Relaxed structures from a DFT study of cyclo[CH(SiCl)CHCHCHCH] adsorbed on Si-terminated CoSi2(111)

They can include metastable forms and reference structures, such as a clean host or a free molecule. Learned potentials proposed many of the starting structures, and made any amorphous part.

A slab (C5ClCo36H5Si73), relaxed in rev-vdW-DF2 with the first 54 atoms held:
120
Lattice="11.3475 0 0 -5.6737 9.8272 0 0 0 27.5" pbc="T T F"
Si 0 2.184 6
Si 3.783 2.184 6
Si 7.565 2.184 6
Si -1.891 5.46 6
Si 1.891 5.46 6
Si 5.674 5.46 6
Si -3.782 8.735 6
Si 0 8.735 6
Si 3.783 8.735 6
Co 1.891 1.092 6.772
Co 5.674 1.092 6.772
Co 9.456 1.092 6.772
Co 0 4.368 6.772
Co 3.783 4.368 6.772
Co 7.565 4.368 6.772
Co -1.891 7.643 6.772
Co 1.891 7.643 6.772
Co 5.674 7.643 6.772
Si 0 0 7.544
Si 3.783 0 7.544
Si 7.565 0 7.544
Si -1.891 3.276 7.544
Si 1.891 3.276 7.544
Si 5.674 3.276 7.544
Si -3.783 6.552 7.544
Si 0 6.552 7.544
Si 3.783 6.552 7.544
Si 1.891 1.092 9.088
Si 5.674 1.092 9.088
Si 9.456 1.092 9.088
Si 0 4.368 9.088
Si 3.783 4.368 9.088
Si 7.565 4.368 9.088
Si -1.891 7.643 9.088
Si 1.891 7.643 9.088
Si 5.674 7.643 9.088
Co 0 0 9.861
Co 3.783 0 9.861
Co 7.565 0 9.861
Co -1.891 3.276 9.861
Co 1.891 3.276 9.861
Co 5.674 3.276 9.861
Co -3.783 6.552 9.861
Co 0 6.552 9.861
Co 3.783 6.552 9.861
Si 0 2.184 10.633
Si 3.783 2.184 10.633
Si 7.565 2.184 10.633
Si -1.891 5.46 10.633
Si 1.891 5.46 10.633
Si 5.674 5.46 10.633
Si -3.782 8.735 10.633
Si 0 8.735 10.633
Si 3.783 8.735 10.633
Si -1.855 3.268 12.177
Si 1.923 3.31 12.183
Si 5.686 3.273 12.189
Si -3.763 6.53 12.186
Si 3.795 6.539 12.185
Si 0.039 6.552 12.184
Si -5.65 9.788 12.189
Si -1.847 9.821 12.197
Si 1.922 9.811 12.19
Co 0.036 2.161 12.905
Co 3.795 2.195 12.947
Co 7.591 2.191 12.906
Co 5.68 5.447 12.942
Co -1.866 5.451 12.931
Co -3.74 8.705 12.92
Co 1.913 5.493 13.034
Co 0.045 8.729 12.971
Co 3.794 8.71 12.974
Si 1.915 1.066 13.661
Si 5.691 1.099 13.69
Si 9.47 1.085 13.668
Si 0.019 4.353 13.66
Si 7.577 4.377 13.694
Si -1.85 7.624 13.714
Si 5.697 7.63 13.698
Si 3.79 4.375 13.761
Si 1.912 7.656 13.834
Si 0.015 2.127 15.181
Si 7.584 2.243 15.176
Si -1.871 5.431 15.241
Si -3.717 8.668 15.224
Si 3.77 2.222 15.263
Si 5.687 5.445 15.255
Si 0.027 8.733 15.287
Si 3.803 8.708 15.3
Si 1.924 5.543 15.381
Co 1.915 1.008 15.946
Co 0.022 4.301 15.916
Co 5.657 1.129 15.986
Co 9.489 1.111 15.963
Co 7.574 4.378 16.014
Co -1.804 7.588 16.034
Co 5.721 7.626 15.992
Co 3.807 4.396 16.144
Co 1.895 7.804 16.294
Si 7.573 0.22 16.552
Si -1.882 3.273 16.635
Si -5.657 9.816 16.63
Si -1.877 9.798 16.645
Si 1.781 3.104 16.666
Si 5.716 3.275 16.682
Si -3.738 6.556 16.688
Si 0.026 6.384 16.826
Si 3.916 6.565 16.841
Si 2.957 4.259 18.235
C 1.122 7.89 18.401
C 2.499 8.126 18.408
H 0.364 8.675 18.461
C 0.79 6.447 18.635
H 2.962 9.106 18.552
C 3.259 6.871 18.665
C 2.171 5.814 19.012
H 0.02 6.267 19.401
H 4.072 6.943 19.402
Cl 3.937 3.295 19.812
H 2.162 5.638 20.101

A slab (C5ClCo36H5Si73), relaxed in rev-vdW-DF2 with the first 54 atoms held:
120
Lattice="11.3475 0 0 -5.6737 9.8272 0 0 0 27.5" pbc="T T F"
Si 0 2.184 6
Si 3.783 2.184 6
Si 7.565 2.184 6
Si -1.891 5.46 6
Si 1.891 5.46 6
Si 5.674 5.46 6
Si -3.782 8.735 6
Si 0 8.735 6
Si 3.783 8.735 6
Co 1.891 1.092 6.772
Co 5.674 1.092 6.772
Co 9.456 1.092 6.772
Co 0 4.368 6.772
Co 3.783 4.368 6.772
Co 7.565 4.368 6.772
Co -1.891 7.643 6.772
Co 1.891 7.643 6.772
Co 5.674 7.643 6.772
Si 0 0 7.544
Si 3.783 0 7.544
Si 7.565 0 7.544
Si -1.891 3.276 7.544
Si 1.891 3.276 7.544
Si 5.674 3.276 7.544
Si -3.783 6.552 7.544
Si 0 6.552 7.544
Si 3.783 6.552 7.544
Si 1.891 1.092 9.088
Si 5.674 1.092 9.088
Si 9.456 1.092 9.088
Si 0 4.368 9.088
Si 3.783 4.368 9.088
Si 7.565 4.368 9.088
Si -1.891 7.643 9.088
Si 1.891 7.643 9.088
Si 5.674 7.643 9.088
Co 0 0 9.861
Co 3.783 0 9.861
Co 7.565 0 9.861
Co -1.891 3.276 9.861
Co 1.891 3.276 9.861
Co 5.674 3.276 9.861
Co -3.783 6.552 9.861
Co 0 6.552 9.861
Co 3.783 6.552 9.861
Si 0 2.184 10.633
Si 3.783 2.184 10.633
Si 7.565 2.184 10.633
Si -1.891 5.46 10.633
Si 1.891 5.46 10.633
Si 5.674 5.46 10.633
Si -3.782 8.735 10.633
Si 0 8.735 10.633
Si 3.783 8.735 10.633
Si 3.804 0.004 12.194
Si -1.862 3.257 12.19
Si 1.916 3.259 12.177
Si 5.693 3.261 12.199
Si -3.762 6.52 12.198
Si 0.018 6.524 12.173
Si 3.812 6.518 12.173
Si -5.629 9.803 12.183
Si 1.921 9.822 12.178
Co 0.024 2.155 12.932
Co 7.588 2.171 12.944
Co -3.745 8.704 12.928
Co 0.013 8.731 12.935
Co 3.826 8.721 12.93
Co 3.797 2.192 12.97
Co -1.871 5.438 12.958
Co 1.914 5.43 12.966
Co 5.686 5.437 12.96
Si 1.911 7.635 13.552
Si 1.91 1.066 13.692
Si 5.683 1.088 13.706
Si 9.468 1.077 13.694
Si 0.017 4.345 13.694
Si 7.574 4.358 13.724
Si -1.862 7.624 13.714
Si 5.703 7.627 13.705
Si 3.796 4.37 13.776
Si -0.008 2.139 15.223
Si 7.582 2.19 15.25
Si -3.729 8.692 15.238
Si 3.855 8.729 15.243
Si 3.783 2.235 15.297
Si -1.872 5.437 15.288
Si 1.91 5.412 15.304
Si 5.679 5.458 15.287
Si 0.002 8.727 15.266
Co 1.93 7.644 15.749
Co 1.914 1.043 15.978
Co 5.67 1.099 16.012
Co 9.47 1.076 16.012
Co -0.004 4.324 15.975
Co 7.566 4.362 16.036
Co -1.828 7.604 16.034
Co 5.721 7.63 16.012
Co 3.818 4.442 16.183
Si 1.895 9.806 16.552
Si 1.78 3.14 16.717
Si 5.7 3.26 16.701
Si 9.455 3.255 16.676
Si -3.745 6.562 16.698
Si -5.649 9.812 16.663
Si -1.88 9.798 16.667
Si 0.129 6.528 16.773
Si 3.779 6.704 16.836
Si 2.937 4.393 18.248
C 0.784 6.62 18.685
C 3.181 7.07 18.742
C 2.15 5.949 19.011
C 1.062 8.04 19.041
C 2.396 8.303 19.034
H -0.053 6.168 19.242
H 0.276 8.782 19.193
H 2.851 9.273 19.244
H 4.107 6.976 19.332
Cl 3.885 3.447 19.857
H 2.131 5.752 20.102

A slab (C5ClCo36H5Si73), relaxed in rev-vdW-DF2 with the first 54 atoms held:
120
Lattice="11.3475 0 0 -5.6737 9.8272 0 0 0 27.5" pbc="T T F"
Si 0 2.184 6
Si 3.783 2.184 6
Si 7.565 2.184 6
Si -1.891 5.46 6
Si 1.891 5.46 6
Si 5.674 5.46 6
Si -3.782 8.735 6
Si 0 8.735 6
Si 3.783 8.735 6
Co 1.891 1.092 6.772
Co 5.674 1.092 6.772
Co 9.456 1.092 6.772
Co 0 4.368 6.772
Co 3.783 4.368 6.772
Co 7.565 4.368 6.772
Co -1.891 7.643 6.772
Co 1.891 7.643 6.772
Co 5.674 7.643 6.772
Si 0 0 7.544
Si 3.783 0 7.544
Si 7.565 0 7.544
Si -1.891 3.276 7.544
Si 1.891 3.276 7.544
Si 5.674 3.276 7.544
Si -3.783 6.552 7.544
Si 0 6.552 7.544
Si 3.783 6.552 7.544
Si 1.891 1.092 9.088
Si 5.674 1.092 9.088
Si 9.456 1.092 9.088
Si 0 4.368 9.088
Si 3.783 4.368 9.088
Si 7.565 4.368 9.088
Si -1.891 7.643 9.088
Si 1.891 7.643 9.088
Si 5.674 7.643 9.088
Co 0 0 9.861
Co 3.783 0 9.861
Co 7.565 0 9.861
Co -1.891 3.276 9.861
Co 1.891 3.276 9.861
Co 5.674 3.276 9.861
Co -3.783 6.552 9.861
Co 0 6.552 9.861
Co 3.783 6.552 9.861
Si 0 2.184 10.633
Si 3.783 2.184 10.633
Si 7.565 2.184 10.633
Si -1.891 5.46 10.633
Si 1.891 5.46 10.633
Si 5.674 5.46 10.633
Si -3.782 8.735 10.633
Si 0 8.735 10.633
Si 3.783 8.735 10.633
Si -1.873 3.26 12.179
Si 1.929 3.264 12.176
Si 5.7 3.265 12.19
Si 3.812 6.538 12.176
Si -3.758 6.556 12.184
Si 0.04 6.555 12.173
Si -1.85 9.817 12.198
Si 1.92 9.806 12.198
Si 5.686 9.8 12.195
Co 0.021 2.158 12.942
Co 7.587 2.173 12.943
Co -1.874 5.468 12.928
Co 5.709 5.454 12.932
Co -3.751 8.741 12.929
Co 3.812 2.172 12.955
Co 1.929 5.459 12.962
Co 0.034 8.721 12.964
Co 3.792 8.706 12.969
Si 0.016 4.363 13.557
Si 1.914 1.093 13.716
Si 5.695 1.076 13.723
Si 9.471 1.071 13.708
Si 3.81 4.363 13.69
Si 7.593 4.357 13.688
Si -1.873 7.644 13.708
Si 5.704 7.64 13.691
Si 1.9 7.622 13.778
Si 5.734 5.443 15.222
Si -1.898 5.489 15.24
Si -3.752 8.765 15.239
Si 0.026 2.15 15.272
Si 3.809 2.179 15.285
Si 7.571 2.16 15.25
Si 1.936 5.465 15.3
Si 0.015 8.708 15.289
Si 3.752 8.673 15.297
Co -0.004 4.362 15.756
Co 9.464 1.047 16.014
Co 1.913 1.128 16.035
Co 5.694 1.067 16.036
Co 3.835 4.356 15.971
Co 7.591 4.359 16.004
Co -1.883 7.657 16.017
Co 5.718 7.658 15.977
Co 1.822 7.605 16.185
Si -1.864 3.258 16.551
Si 0.035 0.002 16.667
Si 3.768 0.003 16.7
Si 7.573 0.005 16.703
Si 5.702 3.268 16.671
Si 3.963 6.499 16.712
Si -3.77 6.556 16.662
Si 1.863 3.37 16.768
Si -0.118 6.442 16.845
Si 2.301 6.867 18.25
C 1.472 3.883 18.682
C -0.131 5.721 18.745
C 0.108 3.402 19.042
C -0.796 4.418 19.035
C 1.358 5.4 19.011
H -0.132 2.348 19.193
H 2.288 3.389 19.233
H -1.862 4.319 19.245
H -0.518 6.564 19.34
Cl 2.637 8.159 19.862
H 1.538 5.481 20.102

A slab (C5ClCo36H5Si73), relaxed in rev-vdW-DF2 with the first 54 atoms held:
120
Lattice="11.3475 0 0 -5.6737 9.8272 0 0 0 27.5" pbc="T T F"
Si 0 2.184 6
Si 3.783 2.184 6
Si 7.565 2.184 6
Si -1.891 5.46 6
Si 1.891 5.46 6
Si 5.674 5.46 6
Si -3.782 8.735 6
Si 0 8.735 6
Si 3.783 8.735 6
Co 1.891 1.092 6.772
Co 5.674 1.092 6.772
Co 9.456 1.092 6.772
Co 0 4.368 6.772
Co 3.783 4.368 6.772
Co 7.565 4.368 6.772
Co -1.891 7.643 6.772
Co 1.891 7.643 6.772
Co 5.674 7.643 6.772
Si 0 0 7.544
Si 3.783 0 7.544
Si 7.565 0 7.544
Si -1.891 3.276 7.544
Si 1.891 3.276 7.544
Si 5.674 3.276 7.544
Si -3.783 6.552 7.544
Si 0 6.552 7.544
Si 3.783 6.552 7.544
Si 1.891 1.092 9.088
Si 5.674 1.092 9.088
Si 9.456 1.092 9.088
Si 0 4.368 9.088
Si 3.783 4.368 9.088
Si 7.565 4.368 9.088
Si -1.891 7.643 9.088
Si 1.891 7.643 9.088
Si 5.674 7.643 9.088
Co 0 0 9.861
Co 3.783 0 9.861
Co 7.565 0 9.861
Co -1.891 3.276 9.861
Co 1.891 3.276 9.861
Co 5.674 3.276 9.861
Co -3.783 6.552 9.861
Co 0 6.552 9.861
Co 3.783 6.552 9.861
Si 0 2.184 10.633
Si 3.783 2.184 10.633
Si 7.565 2.184 10.633
Si -1.891 5.46 10.633
Si 1.891 5.46 10.633
Si 5.674 5.46 10.633
Si -3.782 8.735 10.633
Si 0 8.735 10.633
Si 3.783 8.735 10.633
Si 3.803 0.002 12.182
Si -1.856 3.256 12.185
Si 1.927 3.256 12.185
Si 5.687 3.259 12.195
Si -3.769 6.548 12.195
Si 0.03 6.529 12.189
Si 3.806 6.528 12.187
Si -5.641 9.811 12.191
Si 1.915 9.81 12.186
Co 0.034 2.162 12.94
Co 7.598 2.169 12.922
Co -1.878 5.442 12.921
Co 5.687 5.449 12.946
Co 0.023 8.718 12.931
Co 3.804 8.718 12.924
Co 3.802 2.176 12.992
Co 1.921 5.438 12.96
Co -3.758 8.735 12.956
Si 5.694 1.081 13.692
Si 9.48 1.077 13.7
Si 0.017 4.353 13.672
Si 7.574 4.353 13.697
Si -1.872 7.633 13.688
Si 1.913 7.628 13.698
Si 5.694 7.639 13.716
Si 1.914 1.089 13.761
Si 3.802 4.354 13.761
Si -0.002 2.17 15.248
Si 7.595 2.162 15.222
Si -1.904 5.453 15.224
Si 0.039 8.709 15.227
Si 3.792 8.75 15.213
Si 3.76 2.196 15.334
Si 1.908 5.433 15.277
Si 5.685 5.46 15.255
Si -3.756 8.764 15.277
Co 5.69 1.073 15.978
Co 9.469 1.087 16.017
Co -0.027 4.362 15.95
Co 7.562 4.355 16.008
Co -1.879 7.632 15.982
Co 1.915 7.634 16.009
Co 5.691 7.645 16.028
Co 3.823 4.415 16.149
Co 1.843 1.112 16.156
Si 5.728 3.22 16.638
Si 0.001 6.543 16.637
Si 9.445 3.276 16.677
Si -3.768 6.544 16.66
Si 3.801 6.611 16.654
Si 1.901 9.826 16.671
Si 5.626 9.802 16.698
Si 1.8 3.316 16.759
Si -1.772 9.746 16.756
Si 2.457 0.924 18.294
C 3.587 4.699 18.263
C 2.39 3.761 18.545
H 3.421 5.703 18.707
C 4.764 4.025 18.868
H 5.735 4.516 18.968
H 1.581 4.24 19.116
C 2.979 2.52 19.267
C 4.439 2.813 19.401
Cl -4.02 9.459 19.74
H 5.148 2.122 19.86
H 2.525 2.363 20.264

A slab (C5ClCo36H5Si73), relaxed in rev-vdW-DF2 with the first 54 atoms held:
120
Lattice="11.3475 0 0 -5.6737 9.8272 0 0 0 27.5" pbc="T T F"
Si 0 2.184 6
Si 3.783 2.184 6
Si 7.565 2.184 6
Si -1.891 5.46 6
Si 1.891 5.46 6
Si 5.674 5.46 6
Si -3.782 8.735 6
Si 0 8.735 6
Si 3.783 8.735 6
Co 1.891 1.092 6.772
Co 5.674 1.092 6.772
Co 9.456 1.092 6.772
Co 0 4.368 6.772
Co 3.783 4.368 6.772
Co 7.565 4.368 6.772
Co -1.891 7.643 6.772
Co 1.891 7.643 6.772
Co 5.674 7.643 6.772
Si 0 0 7.544
Si 3.783 0 7.544
Si 7.565 0 7.544
Si -1.891 3.276 7.544
Si 1.891 3.276 7.544
Si 5.674 3.276 7.544
Si -3.783 6.552 7.544
Si 0 6.552 7.544
Si 3.783 6.552 7.544
Si 1.891 1.092 9.088
Si 5.674 1.092 9.088
Si 9.456 1.092 9.088
Si 0 4.368 9.088
Si 3.783 4.368 9.088
Si 7.565 4.368 9.088
Si -1.891 7.643 9.088
Si 1.891 7.643 9.088
Si 5.674 7.643 9.088
Co 0 0 9.861
Co 3.783 0 9.861
Co 7.565 0 9.861
Co -1.891 3.276 9.861
Co 1.891 3.276 9.861
Co 5.674 3.276 9.861
Co -3.783 6.552 9.861
Co 0 6.552 9.861
Co 3.783 6.552 9.861
Si 0 2.184 10.633
Si 3.783 2.184 10.633
Si 7.565 2.184 10.633
Si -1.891 5.46 10.633
Si 1.891 5.46 10.633
Si 5.674 5.46 10.633
Si -3.782 8.735 10.633
Si 0 8.735 10.633
Si 3.783 8.735 10.633
Si -1.863 3.254 12.185
Si 1.917 3.265 12.19
Si 5.697 3.259 12.188
Si -3.762 6.535 12.189
Si 0.028 6.541 12.192
Si 3.801 6.54 12.185
Si -5.659 9.804 12.186
Si -1.858 9.81 12.196
Si 1.917 9.806 12.177
Co 0.028 2.165 12.937
Co 3.804 2.174 12.935
Co 7.584 2.169 12.936
Co -1.871 5.442 12.931
Co 5.687 5.443 12.943
Co 1.912 5.451 12.942
Co -3.758 8.722 12.941
Co 0.032 8.724 12.96
Co 3.795 8.717 12.967
Si 1.909 1.081 13.709
Si 5.689 1.087 13.704
Si 9.474 1.076 13.691
Si 0.018 4.356 13.705
Si 3.796 4.361 13.719
Si 7.578 4.358 13.696
Si -1.868 7.635 13.703
Si 1.913 7.629 13.749
Si 5.692 7.632 13.692
Si 3.785 2.186 15.249
Si 7.581 2.186 15.234
Si -1.875 5.431 15.226
Si 1.891 5.43 15.246
Si 0.011 2.18 15.251
Si 5.676 5.431 15.252
Si -3.761 8.74 15.254
Si 0.058 8.725 15.28
Si 3.766 8.704 15.293
Co 5.725 7.611 15.948
Co 1.887 1.084 16.018
Co 5.687 1.089 16.001
Co 9.473 1.084 15.971
Co 7.569 4.342 16.008
Co 0.008 4.354 16.02
Co 3.776 4.378 16.036
Co -1.858 7.646 16.004
Co 1.891 7.55 16.132
Si -3.707 6.51 16.595
Si 3.786 0.009 16.657
Si 1.899 3.259 16.697
Si 5.663 3.265 16.672
Si 9.461 3.255 16.666
Si -0.037 6.502 16.684
Si 5.67 9.812 16.738
Si 7.587 0.116 16.786
Si 3.86 6.538 16.767
Si 1.914 8.113 18.282
C 4.691 7.362 18.39
C 5.609 8.663 18.374
H -4.676 8.399 18.525
H 5.275 6.555 18.866
C 3.491 7.752 19.31
C 5.084 9.476 19.514
Cl 0.348 8.157 19.676
H -0.095 0.566 19.84
H 3.206 6.916 19.976
C 3.959 8.972 20.041
H 3.407 9.4 20.878
